Relaxed surfaces of InMgGaO4 (P4122)

Miller indices refer to the conventional cell with roughly a = 6.0 Å, c = 8.5 Å. A slab's termination, or an adsorbate's site, needn't be the most stable one. Unless it was free, the lattice is the bulk crystal's, which may come from another functional.

A (001) slab (16 Ga, 16 In, 16 Mg and 64 O atoms), relaxed in r2SCAN:
112
Lattice="8.5733 0 0 0 8.5733 0 0 0 31.4742" pbc="T T F"
O 5.316 0.634 8.089
O 1.268 0.842 8.246
O 3.271 3.092 8.208
In 5.284 3.18 8.211
O 1.031 5.323 8.169
O 5.481 5.486 8.173
Ga 4.938 7.23 8.195
O 7.478 7.387 8.232
Mg 3.23 1.07 8.318
O 7.237 3.388 8.289
Mg 7.594 5.327 8.313
In 1.051 7.382 8.25
O 3.186 7.582 8.286
Ga 2.155 4.276 9.203
Ga 6.69 0.11 9.275
O 5.335 7.493 10.211
In 1.165 1.149 10.31
Mg 7.569 3.28 10.289
O 3.261 5.419 10.332
O 3.299 1.023 10.375
O 7.567 1.216 10.393
O 5.387 3.175 10.419
O 1.068 3.273 10.385
In 5.442 5.318 10.43
O 7.546 5.33 10.38
Mg 3.174 7.553 10.426
O 1.109 7.492 10.456
Ga 4.286 2.11 11.497
Ga 8.572 6.407 11.49
O 7.521 3.261 12.446
O 1.067 1.138 12.519
O 3.138 3.223 12.519
Mg 1.009 3.273 12.485
In 3.144 5.397 12.512
O 3.253 7.527 12.464
Mg 5.294 7.548 12.527
O 7.396 7.523 12.493
O 5.337 1.01 12.589
In 7.467 1.144 12.552
O 1.029 5.317 12.608
O 5.338 5.429 12.565
Ga 6.45 4.269 13.599
Ga 2.151 8.571 13.579
O 5.34 3.127 14.636
O 1.019 3.217 14.599
O 1.05 7.424 14.627
O 5.31 7.511 14.606
O 3.237 1.013 14.723
Mg 5.293 0.991 14.665
O 7.433 1.04 14.706
In 3.143 3.143 14.678
Mg 1.006 5.272 14.668
O 3.138 5.328 14.687
O 7.525 5.303 14.73
In 7.433 7.427 14.669
Ga 0.008 2.14 15.745
Ga 4.279 6.427 15.729
O 5.335 1.016 16.744
O 1.149 1.042 16.787
Mg 3.28 0.986 16.806
O 3.237 3.137 16.847
In 5.427 3.14 16.805
O 1.05 5.3 16.751
O 5.427 5.327 16.768
Mg 7.567 5.278 16.809
In 1.144 7.429 16.796
O 7.52 7.414 16.838
O 7.55 3.224 16.868
O 3.267 7.504 16.876
Ga 2.136 4.285 17.895
Ga 6.41 8.556 17.875
O 3.258 1.03 18.866
O 7.522 1.143 18.909
Mg 7.566 3.262 18.948
O 7.523 5.297 18.885
In 5.393 5.431 18.923
In 1.143 1.111 18.962
O 1.034 3.24 19.01
O 5.464 3.237 18.981
O 3.219 5.425 18.956
O 1.148 7.509 18.955
O 5.339 7.547 19.028
Mg 3.278 7.559 18.989
Ga 4.288 2.12 19.984
Ga 0.001 6.397 19.977
In 7.418 1.032 21.044
O 3.177 3.206 21.019
Mg 1.112 3.266 21.049
O 5.314 1.044 21.094
O 1.026 1.133 21.143
O 0.988 5.31 21.099
O 5.293 5.503 21.081
O 7.472 7.462 21.055
O 3.218 7.56 21.09
In 3.121 5.435 21.164
Mg 5.291 7.566 21.186
O 7.525 3.207 21.263
Ga 6.17 4.397 22.2
Ga 2.132 8.562 22.271
Mg 5.266 1.04 23.161
In 3.236 3.096 23.224
O 5.382 3.1 23.242
O 1.101 3.296 23.188
O 3.018 5.129 23.228
Mg 1.056 5.357 23.157
O 5.623 7.675 23.185
O 3.256 1.036 23.305
O 7.379 1.199 23.302
Ga 7.922 2.943 23.279
O 1.015 7.378 23.266
In 7.575 7.466 23.263
O 7.544 4.921 23.385

A (001) slab (8 Ga, 8 In, 8 Mg and 32 O atoms), relaxed in r2SCAN with the first 28 atoms held:
56
Lattice="6.0622 0 0 0 6.0622 0 0 0 30.4661" pbc="T T F"
O 1.554 0.064 11.541
O 4.508 0.064 11.491
In 0 1.605 11.516
Mg 3.031 1.608 11.516
O 1.564 3.049 11.454
O 4.498 3.049 11.579
Ga 1.522 4.54 12.587
O 3.014 1.564 13.595
O 5.998 4.508 13.633
In 4.457 0 13.658
O 5.998 1.554 13.683
Mg 4.454 3.031 13.658
O 3.014 4.498 13.721
Ga 1.522 1.522 14.729
O 4.498 3.014 15.737
In 0 4.457 15.8
Mg 3.031 4.454 15.8
O 1.554 5.998 15.775
O 4.508 5.998 15.825
O 1.564 3.014 15.863
Ga 4.54 1.522 16.871
In 1.605 0 17.942
O 0.064 1.554 17.917
Mg 1.608 3.031 17.942
O 3.049 4.498 17.879
O 3.049 1.564 18.004
O 0.064 4.508 17.967
Ga 4.54 4.54 19.013
O 4.483 3.013 7.173
O 1.556 5.662 7.197
O 4.485 5.964 7.247
O 1.556 3.3 7.313
Mg 3.139 4.468 7.324
In 5.925 4.47 7.282
Ga 4.545 1.485 8.228
O 0.075 1.555 9.324
In 1.599 6.061 9.333
O 3.032 1.567 9.389
Mg 1.598 3.064 9.368
O 3.06 4.507 9.383
O 0.051 4.517 9.455
Ga 4.548 4.542 10.464
O 1.554 0.085 20.146
O 4.505 0.056 20.059
Mg 3.041 1.599 20.076
In 6.049 1.599 20.063
O 1.562 3.034 20.088
O 4.495 3.045 20.129
Ga 1.499 4.563 21.213
Mg 4.497 3.109 22.146
O 3.146 1.554 22.238
In 4.496 5.955 22.202
O 5.908 1.552 22.291
O 3.018 4.481 22.315
O 5.998 4.488 22.253
Ga 1.526 1.827 23.183

A (110) slab (12 Ga, 12 In, 12 Mg and 48 O atoms), relaxed in r2SCAN:
84
Lattice="8.5733 0 0 0 8.5671 0 0 0 27.1999" pbc="T T F"
O 3.762 4.351 8.055
O 7.512 0.085 8.218
Mg 7.503 2.097 8.244
O 5.479 2.196 8.22
O 0.829 2.527 8.16
O 7.341 4.225 8.171
Mg 0.761 4.428 8.17
Ga 5.63 4.769 8.194
O 1.006 6.345 8.157
In 5.441 0.088 8.331
O 5.282 6.528 8.314
In 3.06 6.449 8.36
O 3.396 8.472 8.378
Ga 8.543 7.502 9.218
Ga 4.219 2.983 9.304
In 1.127 2.09 10.13
O 5.374 4.355 10.233
O 1.113 4.347 10.292
O 3.213 2.03 10.439
O 7.509 2.121 10.374
In 7.547 4.248 10.429
O 7.432 6.419 10.391
O 1.134 8.512 10.357
Mg 3.284 8.527 10.43
O 3.253 6.449 10.48
Mg 5.302 6.522 10.496
O 5.356 8.539 10.492
Ga 6.42 1.087 11.504
Ga 2.158 5.355 11.495
O 1.127 2.182 12.445
In 1.117 0.025 12.548
O 3.245 0.055 12.51
Mg 3.237 2.152 12.478
O 5.315 2.246 12.473
O 3.251 4.226 12.502
Mg 5.283 4.3 12.453
O 5.318 6.357 12.517
O 7.521 0.033 12.624
O 7.424 4.275 12.558
O 1.053 6.413 12.614
In 7.446 6.45 12.6
Ga 0.032 3.197 13.607
Ga 4.255 7.481 13.593
O 3.233 2.129 14.586
In 5.414 2.167 14.6
O 5.339 4.317 14.576
O 5.436 8.558 14.642
Mg 7.577 0.016 14.747
O 7.542 2.074 14.683
O 1.042 4.339 14.69
In 3.17 4.309 14.652
Mg 1.05 6.435 14.722
O 7.545 6.53 14.727
O 1.036 8.509 14.698
O 3.159 6.465 14.755
Ga 2.129 1.071 15.705
Ga 6.44 5.37 15.696
O 1.033 2.165 16.72
Mg 7.558 2.239 16.704
O 7.503 4.255 16.708
O 5.428 2.136 16.809
Mg 1.003 4.243 16.77
O 3.153 4.228 16.842
O 1.073 6.314 16.761
O 5.351 6.404 16.826
In 5.313 8.532 16.771
O 3.174 0.063 16.908
O 7.486 0.071 16.967
In 3.159 6.374 17.07
Ga 0.067 7.266 17.896
Ga 4.317 3.218 17.982
In 1.227 2.165 18.84
O 0.89 4.188 18.822
O 7.578 2.244 18.886
In 7.419 4.371 18.869
Mg 3.526 0.145 19.03
Ga 7.23 0.486 19.006
O 3.281 2.062 19.042
O 5.348 4.369 18.982
Mg 5.357 6.381 18.956
O 7.381 6.48 18.98
O 3.458 6.81 19.04
O 5.519 8.508 19.029
O 0.524 0.067 19.145

A (210) slab (16 Ga, 16 In, 16 Mg and 64 O atoms), relaxed in r2SCAN:
112
Lattice="8.5671 0 0 0 13.5556 0 0 0 25.2549" pbc="T T F"
O 8.512 12.707 6.995
O 8.429 6.189 7.153
Mg 6.6 6.4 7.578
In 0.294 1.031 7.828
O 2.237 1.492 7.769
O 6.443 8.231 7.845
Mg 8.492 8.158 7.866
O 1.858 8.294 7.925
O 6.815 1.406 8.011
Ga 0.755 5.069 8.215
Ga 7.717 11.726 8.184
In 2.183 10.169 8.513
O 4.303 10.309 8.512
In 6.368 3.28 8.632
O 4.31 3.51 8.585
O 8.54 3.497 8.596
O 8.497 10.131 8.568
Ga 3.209 2.102 9.15
O 6.311 5.409 9.187
O 2.234 5.51 9.178
Ga 5.343 8.868 9.162
O 2.097 12.139 9.218
In 4.19 12.29 9.222
Mg 4.272 5.324 9.333
O 6.364 12.271 9.288
Mg 2.172 7.484 9.71
O 8.555 7.339 9.838
O 4.25 7.403 9.757
O 4.369 0.714 9.855
Mg 6.497 0.711 9.922
O 0.015 0.607 9.968
Mg 0.02 2.596 10.565
O 2.088 2.714 10.6
Ga 7.439 6.073 10.63
In 0 9.35 10.628
O 2.171 9.415 10.608
O 6.497 2.671 10.677
O 6.394 9.475 10.66
Ga 1.105 12.851 10.659
In 2.101 4.729 11.224
O 8.506 4.663 11.272
O 4.286 4.803 11.282
O 0.018 11.44 11.323
O 4.252 11.612 11.307
In 6.414 11.54 11.358
O 2.094 6.797 11.834
O 2.245 0.045 11.919
O 6.368 0.038 11.904
Mg 4.311 0.116 11.888
In 4.237 6.927 11.876
Ga 5.356 3.372 11.96
O 6.395 6.831 11.975
Ga 3.205 10.18 11.994
Mg 2.139 1.996 12.522
O 0.071 1.979 12.573
O 4.206 2.043 12.579
Mg 6.423 8.848 12.733
O 8.489 8.801 12.676
O 4.355 8.866 12.682
Ga 7.489 0.664 13.261
O 2.111 4.013 13.28
Ga 1.073 7.472 13.295
O 6.528 10.8 13.336
In 8.521 3.918 13.379
O 6.378 4.047 13.421
Mg 0.027 10.728 13.367
O 2.085 10.806 13.35
O 8.536 12.788 13.948
In 2.13 12.86 13.896
O 4.302 12.96 13.932
O 0.003 6.042 13.973
In 6.384 6.116 14.031
O 4.223 6.182 13.983
O 2.11 1.369 14.595
O 6.455 1.429 14.647
In 4.283 1.494 14.627
Ga 3.155 4.772 14.625
O 2.214 8.173 14.578
Ga 5.389 11.549 14.596
O 6.371 8.131 14.655
Mg 4.304 8.249 14.69
Mg 2.214 10.133 15.333
O 4.299 10.237 15.287
O 4.271 3.506 15.417
O 0.086 10.131 15.4
Mg 6.456 3.361 15.545
O 8.534 3.442 15.498
Mg 8.556 5.521 15.922
O 2.081 12.129 15.967
In 8.474 12.11 16.033
O 6.381 12.261 16.037
Ga 1.06 1.976 16.093
O 6.518 5.334 16.077
O 2.027 5.436 16.068
Ga 7.492 8.742 16.105
In 2.084 7.564 16.623
O 0.019 0.536 16.743
O 4.213 0.713 16.687
In 6.467 0.675 16.742
O 0.027 7.335 16.67
O 4.257 7.348 16.659
Ga 5.039 5.776 17.04
Ga 3.433 12.674 17.071
O 2.531 9.439 17.244
O 6.141 2.551 17.33
O 2.159 2.614 17.41
Mg 4.209 2.686 17.389
In 4.577 9.814 17.427
O 6.521 9.353 17.486
Mg 2.316 4.445 17.677
O 4.145 4.655 18.102
O 4.229 11.693 18.26

A (111) slab (12 Ga, 12 In, 12 Mg and 48 O atoms), relaxed in r2SCAN with the first 34 atoms held:
84
Lattice="8.5733 0 0 4.2866 9.5797 0 0 0 25.8084" pbc="T T F"
Mg 7.567 7.209 10.918
O 3.237 2.425 11.046
Mg 5.293 2.36 11.035
O 7.429 2.404 11.004
O 5.431 7.21 10.971
O 9.623 7.256 10.963
Ga 2.153 0.952 11.455
O 5.337 4.228 11.948
O 9.718 4.274 11.939
O 7.523 9.059 11.865
Mg 9.579 9.124 11.876
O 11.716 9.08 11.907
Mg 3.281 4.275 11.993
Ga 4.287 7.653 12.422
O 5.312 1.384 12.846
O 7.52 6.23 12.817
In 9.708 6.249 12.836
O 1.054 1.375 12.947
In 7.438 1.402 12.95
O 3.261 6.154 12.884
Ga 6.42 4.783 13.372
In 7.438 8.164 13.795
O 9.627 8.19 13.798
O 7.52 3.336 13.927
In 9.708 3.317 13.908
O 3.261 3.411 13.86
O 5.312 8.182 13.899
Ga 4.287 1.913 14.322
O 3.142 0.486 14.837
Mg 3.281 5.29 14.751
O 5.337 5.338 14.796
O 9.718 5.292 14.805
Mg 1.006 0.442 14.868
O 7.523 0.507 14.879
O 2.27 3.289 6.928
O 7.621 4.477 7.118
Mg 9.558 4.577 7.306
Mg 1.172 1.818 7.913
Ga 6.853 3.129 7.939
O 7.714 1.54 7.953
O 9.613 6.308 8.095
O 3.086 1.224 8.185
Mg 7.622 6.198 8.178
O 5.629 6.309 8.192
In 3.185 3.313 8.799
Ga 4.033 0.048 9.037
In 5.316 8.117 9.033
O 5.377 3.278 9.054
O 9.547 3.388 9.129
O 7.514 8.042 9.075
O 11.795 8.164 9.051
Ga 10.706 6.703 9.47
In 7.49 0.533 9.824
O 1.072 0.481 9.946
O 3.234 5.187 9.989
In 5.39 5.263 10.009
O 5.379 0.536 10.126
O 7.527 5.318 10.086
Ga 8.559 3.861 10.548
Ga 10.702 8.656 15.254
Mg 7.39 2.429 15.723
O 11.724 7.184 15.682
O 5.357 2.43 15.783
Mg 5.214 7.21 15.756
O 7.403 7.167 15.83
O 1.026 2.208 15.904
Ga 8.584 5.735 16.248
O 3.192 4.32 16.719
O 7.57 4.257 16.712
In 7.629 9.044 16.737
In 5.411 4.457 16.843
O 5.491 9.102 16.77
O 9.704 9.089 16.82
Ga 2.321 2.845 17.234
Ga 0.582 1.003 17.585
O 7.44 1.457 17.634
In 2.861 6.307 17.583
O 4.887 6.343 17.62
In 5.377 1.469 17.721
O 3.299 1.314 17.768
O 9.475 6.087 17.823
Mg 7.757 3.32 18.444
O 9.621 2.546 18.566
O 5.771 3.302 18.612

A (211) slab (16 Ga, 16 In, 16 Mg and 64 O atoms), relaxed in r2SCAN with the first 49 atoms held:
112
Lattice="10.4951 0 0 -3.4916 11.6063 0 0 0 24.5236" pbc="T T F"
O 3.513 1.925 10.32
O 2.703 4.743 10.305
O 1.792 7.583 10.307
O 8.683 1.892 10.352
O 7.895 4.694 10.376
O 0.835 10.572 10.385
Ga 0.005 7.125 10.636
Ga 1.743 1.319 10.654
Mg 4.426 3.759 10.929
Mg 3.499 6.548 10.889
In -2.569 9.56 10.93
In 5.245 0.84 11.045
Mg -0.929 3.63 11.008
In 2.574 9.435 11.006
Ga 8.747 0.274 11.294
Ga 6.993 6.06 11.288
O 5.206 5.559 11.547
O 0.794 2.628 11.601
O 6.097 2.713 11.59
O -0.057 5.489 11.601
O 4.373 8.37 11.584
O -0.83 8.491 11.66
O 3.485 11.308 11.682
O -1.684 11.351 11.667
In 1.748 4.439 12.184
Mg 0.003 10.338 12.34
O 2.626 6.339 12.828
O 9.696 0.523 12.89
O 3.554 3.443 12.854
O 8.785 3.363 12.892
O 1.69 9.278 12.936
O 7.015 9.312 12.905
O 4.393 0.475 12.961
O 7.829 6.352 12.97
Ga 6.999 2.905 13.221
Ga 5.245 8.706 13.239
Mg -0.003 2.328 13.474
In 4.424 5.34 13.515
Mg -2.568 11.146 13.513
In -0.927 5.216 13.591
In -1.748 8.226 13.629
Mg 2.573 11.017 13.592
Ga 3.491 1.84 13.873
Ga 1.754 7.66 13.879
O 1.705 1.339 14.132
O 6.936 1.269 14.186
O 0.871 4.15 14.168
O 4.296 10.014 14.186
O -0.896 10.1 14.175
O 2.68 3.432 7.52
Mg 0.229 7.267 7.476
O 3.727 0.154 7.577
O 1.711 6.183 7.712
O 8.877 0.213 7.766
O 7.023 6.148 7.805
O 0.968 8.933 7.76
O 8.097 3.157 7.879
O 6.411 9.064 7.883
In 3.915 2.032 8.207
In 9.742 2.046 8.448
In 8.687 5.008 8.447
Ga 5.45 5.551 8.448
Mg 2.549 7.868 8.373
Mg 7.094 10.826 8.363
Ga 3.782 11.466 8.447
Mg 7.821 7.915 8.462
Ga 1.83 4.585 8.604
Ga 0.086 10.299 8.613
O 0.905 0.96 9.04
O 5.277 3.857 9.02
O 0.039 4.015 9.035
O -0.952 6.905 8.955
O 4.289 6.87 8.978
O -1.7 9.719 8.95
O 3.455 9.716 8.985
O 6.127 1.116 9.053
In 5.285 8.711 9.528
Mg 7.002 2.887 9.628
O 6.121 10.566 10.315
O 7.047 7.652 10.355
O 6.166 4.248 14.24
O 5.317 7.142 14.227
O 0.001 7.092 14.354
In 8.757 0.258 14.833
Mg 6.935 6.05 14.965
O 9.675 2.117 15.486
O 2.774 7.938 15.525
O 7.081 10.872 15.498
O 4.327 2.132 15.552
O 3.401 5.15 15.553
O 8.671 5.061 15.588
O 7.865 7.825 15.59
O 1.741 10.634 15.612
Ga 1.657 4.462 15.872
Ga -0.092 10.27 15.875
Mg 3.626 9.757 16.029
In 5.986 0.981 16.149
Ga 8.447 3.306 16.074
Mg 4.522 6.974 16.06
Ga 6.738 9.191 16.1
In 1.356 1.211 16.243
In 5.139 3.956 16.209
Mg -0.998 6.804 16.234
O 5.889 5.762 16.65
O 4.17 11.53 16.622
O 6.885 2.841 16.837
O 5.164 8.715 16.753
O 0.689 5.785 16.864
O -0.19 8.615 16.861
O 1.638 3.057 16.969
In 1.5 7.593 17.047
O -0.867 11.45 16.972

A (110) slab (24 Ga, 24 In, 24 Mg and 96 O atoms), relaxed in r2SCAN:
168
Lattice="8.5671 0 0 0 17.1466 0 0 0 27.1999" pbc="T T F"
O 8.351 1.213 8.003
O 6.928 16.02 8.007
O 6.541 7.64 8.096
O 8.328 9.517 8.076
O 4.249 14.013 8.142
O 4.737 0.638 8.158
O 2.114 3.102 8.207
In 0.062 3.401 8.246
O 4.181 5.507 8.192
O 2 7.797 8.245
Mg 2.356 9.738 8.249
O 2.186 11.682 8.17
Mg 4.001 15.958 8.198
O 1.947 16.3 8.225
O 6.584 3.421 8.3
O 8.398 5.623 8.288
Mg 4.138 7.45 8.255
O 4.422 9.428 8.25
O 6.606 11.678 8.301
O 8.439 13.839 8.318
In 6.296 13.876 8.317
Mg 1.717 1.15 8.359
In 6.253 5.482 8.352
In 0.137 11.658 8.368
Ga 0.143 15.725 8.448
Ga 6.61 0.734 8.48
Ga 8.548 7.584 8.471
Ga 6.403 9.563 8.469
Ga 3.179 4.296 9.217
Ga 3.214 12.847 9.244
In 4.242 1.185 10.203
O 2.094 1.058 10.333
O 6.364 1.26 10.311
O 4.311 3.287 10.338
O 4.326 7.512 10.35
O 2.098 9.665 10.331
O 4.334 16.046 10.275
Mg 6.433 3.328 10.39
O 8.538 3.269 10.419
O 2.082 5.288 10.385
O 0.103 7.348 10.385
In 2.209 7.41 10.382
In 4.208 9.728 10.418
O 6.314 9.836 10.366
O 4.336 11.866 10.372
O 2.114 13.861 10.371
O 6.479 13.9 10.429
O 0.154 15.812 10.355
Mg 8.548 5.297 10.475
O 6.466 5.378 10.478
O 8.524 11.769 10.479
Mg 6.425 11.865 10.463
Mg 0.015 13.768 10.516
In 2.249 16.006 10.483
Ga 1.05 2.197 11.478
Ga 5.352 6.417 11.51
Ga 1.076 10.713 11.516
Ga 5.364 14.978 11.464
Mg 4.265 3.275 12.438
O 4.239 1.131 12.45
In 6.412 1.133 12.498
O 2.194 3.224 12.543
O 6.356 3.257 12.478
O 0.076 5.299 12.524
Mg 2.14 5.26 12.466
O 4.206 5.332 12.519
O 2.174 7.422 12.549
In 6.443 9.711 12.539
O 2.216 11.799 12.52
O 6.356 11.84 12.502
Mg 4.287 11.884 12.465
Mg 2.146 13.836 12.484
O 0.076 13.88 12.523
O 4.219 13.926 12.5
O 0.011 1.047 12.572
In 8.562 7.425 12.554
O 6.409 7.548 12.601
O 0.023 9.599 12.608
O 4.257 9.735 12.561
O 2.166 15.992 12.593
In 8.554 16.016 12.551
O 6.411 16.102 12.557
Ga 3.222 0.041 13.631
Ga 7.506 4.246 13.569
Ga 3.209 8.575 13.625
Ga 7.493 12.858 13.575
O 4.294 3.24 14.628
O 2.127 5.331 14.643
In 4.271 5.417 14.649
O 6.449 5.441 14.607
O 8.541 11.698 14.639
O 4.307 11.834 14.592
O 2.125 13.885 14.599
In 4.279 14.008 14.646
O 2.072 1.03 14.722
O 6.478 1.063 14.657
In 2.129 3.154 14.702
O 8.522 3.155 14.75
O 8.503 7.507 14.7
O 4.36 7.553 14.677
Mg 6.43 7.597 14.716
Mg 0.003 9.549 14.735
O 2.072 9.593 14.698
O 6.499 9.634 14.68
In 2.159 11.722 14.661
O 6.458 14.011 14.651
O 4.36 16.134 14.676
O 8.489 16.101 14.681
Mg 6.424 16.173 14.734
Mg 8.549 1.012 14.762
Ga 5.334 2.089 15.722
Ga 1.081 6.455 15.736
Ga 5.359 10.72 15.684
Ga 1.068 15.017 15.69
In 6.533 5.427 16.717
Mg 4.299 7.665 16.684
Mg 2.141 9.569 16.737
O 4.241 9.665 16.721
O 2.182 16.055 16.722
Mg 4.264 16.137 16.724
Mg 2.149 0.959 16.81
O 4.254 1.018 16.781
O 4.437 5.621 16.845
O 2.195 7.534 16.771
O 6.397 7.573 16.829
O 0.052 9.568 16.828
O 2.03 11.597 16.834
In 8.492 11.705 16.782
In 6.492 14.023 16.817
O 4.386 14.085 16.815
O 6.366 16.145 16.815
O 0.028 1 16.862
O 2.081 3.027 16.889
O 6.377 3.228 16.867
O 0.05 5.387 16.925
O 6.381 11.768 16.869
O 0.042 13.921 16.85
In 8.526 3.102 16.997
Ga 7.497 8.587 17.956
Ga 7.462 17.138 17.983
Ga 2.327 3.553 18.72
Ga 2.119 11.87 18.731
Ga 4.265 13.849 18.729
Mg 6 3.137 18.841
Ga 4.427 5.708 18.752
In 4.42 9.775 18.832
In 1.97 15.952 18.848
O 2.301 0.865 18.9
In 2.013 7.557 18.883
O 4.156 7.594 18.882
O 2.322 9.755 18.899
O 0.139 12.005 18.95
Mg 8.422 13.983 18.945
O 4.115 15.81 18.911
In 4.346 0.886 18.954
O 6.397 1.185 18.993
O 0.453 3.649 19.042
O 6.23 5.133 18.975
Mg 8.285 5.476 19.002
O 6.469 9.751 19.029
Mg 6.64 11.695 18.951
O 6.283 13.637 18.955
O 8.464 15.926 19.008
O 8.533 7.42 19.058
O 4.044 11.916 19.124
O 2.258 13.793 19.104
O 4.067 3.074 19.197
O 2.644 5.413 19.193
